Relaxed structures: Pd on In2AsP(110)

The contact is strained to fit the semiconductor's face, in one or more orientations, and the learned potential PET-MAD chose the terminations. DFT then relaxed each cell, with the semiconductor's middle held.

A periodic cell with two interfaces (As18In40P22Pd66), relaxed in r2SCAN:
146
Lattice="4.2479 6.001 0 -8.4958 6.001 0 1.3527 1.5741 38.5594" pbc="T T T"
In -4.248 6.048 1.062
In 0 6.048 1.062
In 4.248 6.048 1.062
P -6.372 7.501 1.062
P -2.124 7.501 1.062
P 2.124 7.501 1.062
In -2.124 2.953 3.186
As -4.248 4.501 3.186
As 0 4.501 3.186
In -6.372 8.954 3.186
In -2.124 8.954 3.186
As -4.248 10.502 3.186
In -4.248 6.048 5.309
In 0 6.048 5.309
In 4.248 6.048 5.309
P -6.372 7.501 5.309
P -2.124 7.501 5.309
P 2.124 7.501 5.309
As -4.209 4.411 7.329
As -0.008 4.476 7.417
In -2.204 9.02 7.353
In -2.085 2.843 7.458
In -6.355 8.904 7.509
As -4.306 10.555 7.471
In -4.15 6.021 9.342
P -6.377 7.409 9.602
In -0.408 5.65 9.713
P -2.121 8.133 9.79
P 2.133 7.951 9.867
In -3.974 11.302 9.999
Pd 0.045 1.83 10.866
Pd -0.01 8.009 10.923
Pd 2.072 6 11.147
Pd -1.862 3.803 11.212
Pd -2.534 6.525 11.452
Pd -2.711 9.567 11.54
In -4.883 7.895 11.708
As 0.554 4.086 11.832
In -4.403 4.512 11.954
As 0.513 6.906 13.183
In -4.695 10.472 13.175
As 0.707 1.618 13.337
Pd -1.062 5.142 13.616
Pd -1.485 8.302 13.68
Pd -2.998 3.152 13.949
Pd -3.594 5.913 14.14
Pd 2.741 6.642 14.192
Pd 1.352 4.078 14.347
Pd -5.521 7.873 14.306
In -1.941 11.009 14.343
P -0.831 3.036 14.751
P -3.242 8.003 15.117
Pd 0.293 7.223 15.786
Pd -3.599 11.555 16.437
Pd -1.764 9.309 16.501
In -3.319 3.908 16.646
Pd -0.37 4.475 16.626
Pd -5.141 6.102 16.607
In 2.283 5.178 16.672
Pd -2.433 6.51 16.655
Pd 2.987 7.848 16.678
In 1.394 2.14 16.842
Pd -4.524 8.923 16.756
P -0.423 6.551 17.84
Pd 1.223 8.072 18.736
Pd 3.386 6.105 18.898
Pd -6.707 6.58 18.943
Pd -3.304 10.014 18.941
Pd -0.562 10.548 18.854
Pd -2.043 4.977 18.973
Pd -4.088 7.234 18.96
Pd -1.556 7.985 19.001
Pd -0.266 2.804 19.06
Pd -5.933 9.303 19.066
Pd 0.779 5.292 19.151
Pd -0.004 8.932 20.999
Pd -3.568 5.655 21.124
Pd 1.929 6.734 21.123
Pd 0.261 1.338 21.161
Pd -0.873 6.276 21.24
Pd -5.528 7.7 21.253
Pd -2.951 8.39 21.315
Pd -4.728 10.591 21.329
Pd -1.994 11.044 21.291
Pd 1.147 3.897 21.449
Pd -1.622 3.508 21.557
P -1.315 8.386 22.839
P -3.494 11.991 22.833
Pd 0.863 7.563 23.325
Pd 0.006 10.257 23.302
In -0.084 5.031 23.454
In -5.573 9.089 23.515
Pd -2.488 6.525 23.602
Pd 0.322 2.216 23.814
Pd -5.711 6.453 23.813
Pd -2.957 9.946 23.795
Pd 2.928 5.783 23.862
Pd -1.973 3.657 24.705
Pd -0.921 8.396 25.268
P 1.387 7.597 25.527
Pd -3.754 8.066 25.634
In -3.98 5.389 25.715
Pd -6.46 7.84 26.067
Pd 3.585 7.124 26.23
In 0.037 3.813 26.438
In -5.138 10.352 26.427
Pd -2.361 10.911 26.448
Pd -1.629 6.103 26.93
Pd 0.917 9.219 27.162
Pd 1.232 6.1 27.303
As -2.12 8.593 27.442
P -5.955 6.589 28.001
Pd -4.466 8.395 28.381
Pd 0.949 2.303 28.55
As 3.174 6.814 28.691
Pd -0.89 10.505 28.908
As -2.8 5.362 28.985
Pd -0.533 7.639 29.171
Pd -3.354 11.503 29.244
Pd 2.571 4.499 29.279
Pd 2.481 9.093 29.292
In 0.035 5.075 29.631
In -2.949 7.508 30.941
P -5.026 9.117 30.975
P -1.011 9.278 30.95
In -7.011 7.473 31.087
P -0.684 2.931 31.34
In 1.138 7.777 31.297
In -0.771 4.527 33.25
As -2.895 6.075 33.25
As 1.353 6.075 33.25
In -5.019 10.528 33.25
In -0.771 10.528 33.25
As -2.895 12.076 33.25
In 1.353 1.621 35.374
P -0.771 3.075 35.374
In -2.895 7.622 35.374
In 1.353 7.622 35.374
P -5.019 9.075 35.374
P -0.771 9.075 35.374
In -0.771 4.527 37.498
As -2.895 6.075 37.498
As 1.353 6.075 37.498
In -5.019 10.528 37.498
In -0.771 10.528 37.498
As -2.895 12.076 37.498

A periodic cell with two interfaces (As19In40P23Pd69), relaxed in r2SCAN:
151
Lattice="4.2479 6.001 0 -8.4958 6.001 0 -1.6582 4.0652 40.0446" pbc="T T T"
In -4.248 6.048 1.062
In 0 6.048 1.062
P -6.372 7.501 1.062
P -2.124 7.501 1.062
P 2.124 7.501 1.062
In -4.248 12.049 1.062
In -2.124 2.953 3.186
As -4.248 4.501 3.186
As 0 4.501 3.186
In -6.372 8.954 3.186
In -2.124 8.954 3.186
As -4.248 10.502 3.186
In -4.248 6.048 5.309
In 0 6.048 5.309
P -6.372 7.501 5.309
P -2.124 7.501 5.309
P 2.124 7.501 5.309
In -4.248 12.049 5.309
As -4.212 4.54 7.427
In -2.066 8.95 7.373
In -6.42 8.951 7.439
As -4.247 10.424 7.379
In -2.122 2.892 7.511
As -0.017 4.562 7.536
Pd 0.181 6.558 9.142
P -6.519 7.488 9.592
P -1.653 7.91 9.686
In -4.532 5.745 9.768
In -3.763 11.292 9.79
P 1.998 7.804 9.93
In -0.202 4.372 10.549
Pd -0.01 1.737 10.948
Pd -2.241 6.18 11.061
Pd -1.858 9.706 11.146
Pd 2.258 5.74 11.167
In -3.348 3.539 11.602
Pd -5.837 7.124 11.869
In -4.602 9.609 12.078
Pd -7.29 9.497 12.797
As 0.563 6.033 12.992
P -8.762 7.606 13.279
Pd -0.984 8.049 13.292
As -1.695 10.918 13.281
Pd -1.586 4.724 13.364
In -3.469 6.853 13.372
Pd 1.743 8.06 13.884
Pd -5.532 11.533 13.909
Pd -7.04 6.722 14.517
Pd -3.235 9.456 14.552
Pd -4.048 4.326 14.769
Pd -0.182 2.954 15.226
Pd -0.113 5.976 15.332
In -5.852 9.178 15.326
Pd -4.444 6.929 15.829
P -1.929 4.369 15.855
In -1.233 8.271 16.08
In 1.984 7.3 16.506
Pd -4.452 11.354 16.486
In -1.806 11.106 16.846
Pd 1.34 4.691 17.188
Pd -2.193 6.13 17.253
Pd -7.085 7.713 17.295
Pd 0.63 9.635 17.532
Pd -3.613 8.676 17.652
Pd -0.964 3.309 17.915
As -5.209 10.295 18.608
Pd -4.422 6.042 18.863
Pd -0.112 7.115 18.904
Pd -5.828 12.651 18.965
Pd -1.573 9.508 19.148
Pd -3.109 11.676 19.21
P -8.068 7.96 19.43
P -2.427 7.336 19.542
Pd -1.96 5.11 19.85
Pd -5.723 8.232 19.774
Pd -7.713 10.263 19.812
Pd -1.332 2.59 20.81
Pd 0.377 9.308 20.778
Pd -5.052 10.914 20.99
Pd -3.369 8.77 21.09
Pd 1.149 6.424 21.395
Pd -4.833 5.974 21.489
Pd -7.453 7.09 21.559
Pd -1.332 7.192 21.682
Pd -2.34 4.742 22.484
Pd -8.128 9.782 22.508
Pd -5.589 8.755 22.701
Pd -1.462 9.685 22.952
P -6.244 11.016 23.023
Pd -5.37 13.163 23.087
Pd 0.786 8.354 23.315
Pd -3.824 10.838 23.369
Pd -3.496 7.256 23.639
As -5.853 6.057 23.66
Pd 0.403 5.82 24.308
P -1.913 5.799 24.395
Pd -7.431 7.778 24.555
Pd -1.235 3.375 24.742
Pd -3.799 4.628 25.118
Pd -1.286 7.879 25.231
Pd -4.878 9.188 25.33
Pd -5.515 11.809 25.382
P 1.035 8.432 25.6
Pd -2.375 10.35 25.649
Pd -5.241 6.708 26.051
In -7.343 9.844 26.329
Pd -1.344 5.385 26.618
In -3.499 12.525 26.945
Pd 0.995 6.667 27.049
In -3.204 8.303 27.262
Pd -5.453 14.511 27.325
Pd -0.223 9.111 27.494
Pd -3.773 5.679 28.077
Pd -5.127 10.489 28.076
Pd -2.19 10.741 28.468
Pd -5.691 7.641 28.647
P -5.925 12.569 28.758
As -1.807 4.45 28.883
Pd -1.306 6.927 28.963
Pd -7.807 10.743 28.957
As -1.87 9.035 30.201
In -3.495 12.26 30.235
Pd -5.24 14.5 30.173
As -6.859 8.936 30.329
Pd 0.56 9.669 30.289
In -3.793 6.962 30.426
In 0.766 7.072 30.715
In -1.676 3.927 32.399
P -3.748 5.61 32.606
In -5.966 10.068 32.586
P -3.79 11.459 32.647
In -1.592 10.117 32.655
P -8.085 11.535 32.697
In -3.782 7.018 34.735
In 0.466 7.018 34.735
As -5.906 8.566 34.735
As -1.658 8.566 34.735
In -3.782 13.019 34.735
As -5.906 14.567 34.735
In -1.658 4.112 36.859
P -3.782 5.566 36.859
In -5.906 10.113 36.859
In -1.658 10.113 36.859
P -8.03 11.567 36.859
P -3.782 11.567 36.859
In -3.782 7.018 38.983
In 0.466 7.018 38.983
As -5.906 8.566 38.983
As -1.658 8.566 38.983
In -3.782 13.019 38.983
As -5.906 14.567 38.983

A periodic cell with two interfaces (As23In52P28Pd92), relaxed in r2SCAN:
195
Lattice="-8.4958 0 0 -4.2479 -12.0019 0 -3.5325 -2.037 38.4516" pbc="T T T"
In -12.744 -11.955 1.062
In -8.496 -11.955 1.062
P -10.62 -10.502 1.062
P -6.372 -10.502 1.062
In -8.496 -5.954 1.062
In -4.248 -5.954 1.062
P -6.372 -4.501 1.062
P -2.124 -4.501 1.062
In -10.62 -9.049 3.185
In -6.372 -9.049 3.185
As -8.496 -7.501 3.185
As -4.248 -7.501 3.185
In -6.372 -3.048 3.185
In -2.124 -3.048 3.185
As -8.496 -1.5 3.185
As -4.248 -1.5 3.185
In -12.744 -11.955 5.309
In -8.496 -11.955 5.309
P -10.62 -10.502 5.309
P -6.372 -10.502 5.309
In -8.496 -5.954 5.309
In -4.248 -5.954 5.309
P -6.372 -4.501 5.309
P -2.124 -4.501 5.309
As -4.094 -7.54 7.321
As -8.387 -7.497 7.408
In -2.131 -2.965 7.411
In -6.309 -9.169 7.49
In -10.445 -9.148 7.456
In -6.495 -3.143 7.533
As -4.364 -1.499 7.502
As -8.481 -1.419 7.566
In -3.991 -5.651 9.085
Pd -4.186 -9.239 9.234
Pd -6.298 -11.253 9.326
P -8.49 -12.113 9.39
In -8.596 -6.06 9.607
P -6.157 -4.537 9.746
Pd -9.798 -10.24 9.804
P -10.32 -4.08 9.792
In -12.048 -11.747 9.911
Pd -9.404 -1.847 10.05
In -6.679 -8.999 10.62
P -11.01 -8.399 10.754
Pd -10.866 -6.06 11.15
Pd -6.661 -6.307 11.35
Pd -5.529 -0.707 11.322
In -4.773 -3.284 11.569
In -6.873 -12.583 11.716
Pd -8.945 -8.05 11.755
Pd -4.264 -9.378 11.944
Pd -10.542 -3.345 12.13
As -4.442 -6.858 12.276
In -7.934 -1.828 12.334
In -10.211 -10.424 12.843
Pd -7.393 -10.175 12.996
As -7.202 -7.829 13.648
In -9.793 -5.971 13.711
Pd -3.815 -4.959 13.755
Pd -8.498 -12.48 13.906
Pd -5.907 -2.703 13.937
In -5.015 -10.718 14.076
In -6.49 -5.275 14.132
Pd -9.928 -1.286 14.158
Pd -8.56 -3.65 14.312
Pd -4.583 -8.044 14.398
Pd -11.32 -12.213 14.507
Pd -9.385 -8.538 14.578
As -3.425 -2.675 14.617
Pd -6.755 -9.211 15.869
Pd -9.195 -10.854 16.039
Pd -11.687 -9.666 16.117
Pd -10.962 -6.718 16.168
Pd -8.073 -6.626 16.218
Pd -5.196 -6.293 16.331
Pd -6.692 -4.072 16.535
Pd -8.154 -1.834 16.515
Pd -5.26 -1.68 16.471
Pd -13.717 -11.433 16.612
Pd -3.756 -4.09 16.56
In -9.504 -4.323 16.732
Pd -2.457 -1.714 16.714
P -11.096 -11.986 16.948
P -9.589 -8.528 16.92
P -4.947 -8.395 17.073
P -7.437 -11.572 17.23
Pd -7.988 -9.657 18.418
Pd -6.513 -7.298 18.549
Pd -9.35 -12.124 18.731
Pd -10.78 -9.687 18.707
Pd -12.238 -7.299 18.687
Pd -9.416 -7.191 18.691
Pd -5.16 -9.771 18.835
Pd -5.176 -4.893 18.794
Pd -12.192 -12.173 18.904
Pd -7.932 -4.951 18.857
Pd -10.888 -4.932 18.872
Pd -9.366 -2.591 18.927
Pd -6.554 -2.559 18.877
Pd -3.769 -2.574 18.939
Pd -6.49 -12.234 19.086
Pd -7.863 -8.1 20.766
Pd -10.834 -8.132 20.971
Pd -5.123 -8.139 21.025
Pd -3.769 -5.749 21.048
Pd -10.773 -12.895 21.123
Pd -12.227 -10.541 21.13
Pd -9.354 -10.426 21.097
Pd -9.378 -5.677 21.078
Pd -6.528 -5.712 21.085
Pd -10.787 -3.35 21.138
Pd -13.586 -12.923 21.241
Pd -8.022 -12.915 21.151
Pd -6.519 -10.555 21.174
Pd -7.941 -3.342 21.195
Pd -5.151 -3.336 21.177
P -9.179 -8.417 22.538
Pd -6.783 -8.887 23.246
Pd -10.773 -6.696 23.238
Pd -5.177 -6.629 23.298
Pd -8.013 -6.521 23.343
Pd -10.815 -1.828 23.329
Pd -8.163 -11.223 23.399
Pd -12.357 -9.031 23.372
Pd -3.638 -4.258 23.366
Pd -7.993 -1.661 23.428
Pd -5.209 -1.662 23.381
In -10.887 -11.308 23.456
Pd -9.349 -4.119 23.598
Pd -6.514 -4.154 23.661
Pd -13.844 -11.354 23.819
Pd -9.511 -8.952 24.687
P -7.134 -12.457 24.957
P -4.798 -5.22 25.039
P -7.894 -3.04 25.178
Pd -12.086 -7.34 25.538
Pd -3.862 -2.544 25.503
In -5.625 -9.179 25.598
In -9.568 -6.048 25.563
Pd -6.566 -6.643 25.805
Pd -10.842 -13.189 25.865
Pd -11.673 -10.4 25.874
Pd -8.839 -11.299 26.116
Pd -9.829 -3.349 26.302
Pd -6.104 -3.883 26.487
Pd -14.478 -11.575 26.78
Pd -12.04 -4.963 27.033
Pd -7.704 -9.197 27.384
As -12.217 -12.099 27.636
In -8.056 -13.272 27.767
As -8.081 -6.787 27.771
As -11.731 -7.382 27.878
In -8.168 -3.881 28.347
Pd -5.719 -7.438 28.507
Pd -12.193 -9.672 28.567
In -9.73 -10.847 28.73
Pd -6.374 -1.924 28.703
Pd -9.645 -1.659 28.697
Pd -10.094 -5.581 28.929
In -5.443 -4.658 29.104
As -11.376 -3.557 29.084
Pd -9.688 -8.273 29.196
In -6.176 -10.317 29.299
P -9.955 -12.462 30.881
P -14.299 -12.381 30.949
In -11.937 -8.174 30.911
In -7.645 -7.983 30.992
P -9.846 -6.553 31.043
P -5.498 -6.518 30.982
In -7.907 -1.929 30.982
In -3.62 -1.867 31.177
In -14.152 -11.086 33.142
In -9.904 -11.086 33.142
As -12.028 -9.538 33.142
As -7.78 -9.538 33.142
In -9.904 -5.085 33.142
In -5.656 -5.085 33.142
As -12.028 -3.537 33.142
As -7.78 -3.537 33.142
P -14.152 -12.538 35.266
P -9.904 -12.538 35.266
In -12.028 -7.991 35.266
In -7.78 -7.991 35.266
P -9.904 -6.538 35.266
P -5.656 -6.538 35.266
In -7.78 -1.99 35.266
In -3.532 -1.99 35.266
In -14.152 -11.086 37.39
In -9.904 -11.086 37.39
As -12.028 -9.538 37.39
As -7.78 -9.538 37.39
In -9.904 -5.085 37.39
In -5.656 -5.085 37.39
As -12.028 -3.537 37.39
As -7.78 -3.537 37.39

A periodic cell with two interfaces (As25In52P29Pd90), relaxed in r2SCAN:
196
Lattice="8.4958 0 0 0 12.0019 0 3.2779 -3.7319 39.3267" pbc="T T T"
In 4.248 0.047 1.062
In 8.496 0.047 1.062
P 2.124 1.5 1.062
P 6.372 1.5 1.062
In 4.248 6.048 1.062
In 8.496 6.048 1.062
P 2.124 7.501 1.062
P 6.372 7.501 1.062
In 2.124 2.953 3.186
In 6.372 2.953 3.186
As 4.248 4.501 3.186
As 8.496 4.501 3.186
In 2.124 8.954 3.186
In 6.372 8.954 3.186
As 4.248 10.502 3.186
As 8.496 10.502 3.186
In 4.248 0.047 5.309
In 8.496 0.047 5.309
P 2.124 1.5 5.309
P 6.372 1.5 5.309
In 4.248 6.048 5.309
In 8.496 6.048 5.309
P 2.124 7.501 5.309
P 6.372 7.501 5.309
In 2.151 2.969 7.385
In 6.399 3.007 7.424
In 2.096 8.987 7.354
As 4.241 10.49 7.426
As 8.538 4.548 7.453
As 4.249 4.561 7.497
In 6.363 8.954 7.457
As 8.474 10.521 7.477
P 6.429 1.369 9.431
P 2.123 1.379 9.489
P 2.042 7.628 9.527
In 4.281 -0.044 9.625
In 8.396 6.067 9.639
In 4.189 6.12 9.714
P 6.317 7.589 9.666
In 8.545 -0.211 9.827
As 6.426 3.97 10.564
As 2.17 9.609 10.83
In 2.506 3.464 10.95
Pd 7.158 1.843 11.605
Pd 8.559 4.305 11.711
Pd 4.366 10.431 11.808
Pd 2.513 0.751 11.973
Pd 4.527 4.747 12.037
In 6.327 8.538 12.156
Pd 8.68 10.354 12.225
As 6.498 -0.46 12.38
In 9.337 6.645 12.667
In 4.727 2.049 12.871
Pd 2.37 8.745 13.091
As 9.248 2.332 13.188
In 6.67 5.173 13.519
As 3.84 6.734 13.505
Pd 2.223 4.459 13.625
In 3.288 -0.867 14.237
Pd 7.027 2.412 14.339
Pd 7.464 7.578 14.496
P 8.999 9.404 14.505
Pd 7.093 -1.222 14.624
Pd 2.728 1.709 14.643
Pd 4.891 8.905 14.587
Pd 4.728 3.831 14.971
P 9.697 5.048 15.591
Pd 5.085 0.646 15.757
Pd 3.225 6.034 15.781
Pd 2.148 8.507 15.8
Pd 9.656 -0.908 15.921
Pd 7.491 4.639 15.988
In 8.852 1.657 16.055
P 5.708 10.367 16.474
P 3.501 2.89 16.603
P 6.673 6.873 16.657
Pd 7.833 9.076 16.845
Pd 3.558 -1.499 17.153
Pd 9.082 6.558 17.22
Pd 4.622 7.887 17.176
Pd 7.289 -0.125 17.334
Pd 2.585 1.017 17.414
In 6.335 2.557 17.49
Pd 1.564 3.831 17.463
Pd 5.283 5.18 17.466
Pd 2.072 8.515 18.502
Pd 9.595 -0.9 18.687
Pd 4.944 0.537 18.733
Pd 2.976 5.908 18.707
Pd 5.826 9.874 18.698
Pd 8.683 1.807 18.807
Pd 3.952 3.19 18.813
Pd 7.73 4.497 18.874
Pd 6.815 7.158 18.853
Pd 3.458 -1.468 19.995
Pd 4.41 7.831 20.042
Pd 8.172 9.174 19.965
Pd 7.269 -0.161 20.106
Pd 2.529 1.151 20.111
Pd 9.162 6.487 20.106
Pd 6.347 2.526 20.215
Pd 10.083 3.83 20.212
Pd 5.363 5.177 20.222
Pd 2.047 8.519 21.179
Pd 9.576 -0.806 21.432
Pd 4.919 0.487 21.447
Pd 5.794 9.82 21.401
Pd 3.996 3.177 21.52
Pd 3.024 5.785 21.52
Pd 6.735 7.19 21.54
Pd 8.673 1.856 21.568
Pd 7.771 4.573 21.651
Pd 2.559 1.224 22.745
Pd 3.36 -1.529 22.832
Pd 7.253 -0.184 22.791
Pd 8.205 9.137 22.77
Pd 5.397 5.161 22.938
Pd 4.215 7.824 22.917
Pd 6.411 2.487 22.968
Pd 10.087 3.849 22.969
Pd 9.309 6.605 22.965
P 1.973 8.666 23.373
Pd 5.812 -2.251 24.062
Pd 4.834 0.483 24.203
Pd 6.869 7.092 24.24
Pd 4.024 3.177 24.266
Pd 9.527 -1.227 24.421
Pd 3.062 5.74 24.381
Pd 8.899 1.6 24.454
Pd 7.856 4.454 24.491
P 2.589 0.449 24.797
Pd 7.1 -0.229 25.449
Pd 10.22 8.043 25.522
In 6.362 2.392 25.669
In 10.149 3.669 25.745
Pd 4.7 7.863 25.739
Pd 3.435 -1.544 25.781
Pd 5.409 5.013 25.884
P 7.549 6.114 26.111
Pd 7.679 8.99 26.125
P 5.666 -1.815 26.291
Pd 3.513 1.711 26.474
As 3.157 6.312 26.707
In 9.184 -0.144 27.004
Pd 7.861 4.198 27.438
Pd 9.09 6.87 27.809
Pd 3.486 4.132 27.894
Pd 6.219 6.832 27.907
Pd 6.443 -0.396 28.149
In 10.516 9.186 28.149
Pd 9.78 2.244 28.244
Pd 4.7 9.278 28.16
Pd 3.058 -0.279 28.325
Pd 5.792 2.535 28.315
In 7.461 9.161 28.844
Pd 3.275 6.83 29.107
As 3.592 1.909 29.236
As 7.723 1.397 29.35
In 9.913 4.776 29.514
Pd 9.049 -0.874 29.705
In 5.305 4.962 29.719
As 7.674 6.466 30.004
In 4.844 -0.876 30.18
Pd 5.549 7.887 30.454
In 2.984 7.993 31.589
P 9.654 -2.058 31.695
In 7.597 2.301 31.868
In 3.315 2.378 31.929
P 9.685 3.791 31.905
P 5.469 3.747 31.974
P 5.17 -2.403 32.121
In 7.627 8.508 32.092
In 5.402 -0.779 34.018
In 9.65 -0.779 34.018
As 3.278 0.769 34.018
As 7.526 0.769 34.018
In 5.402 5.222 34.018
In 9.65 5.222 34.018
As 3.278 6.77 34.018
As 7.526 6.77 34.018
P 5.402 -2.232 36.141
P 9.65 -2.232 36.141
In 3.278 2.316 36.141
In 7.526 2.316 36.141
P 5.402 3.769 36.141
P 9.65 3.769 36.141
In 3.278 8.317 36.141
In 7.526 8.317 36.141
In 5.402 -0.779 38.265
In 9.65 -0.779 38.265
As 3.278 0.769 38.265
As 7.526 0.769 38.265
In 5.402 5.222 38.265
In 9.65 5.222 38.265
As 3.278 6.77 38.265
As 7.526 6.77 38.265
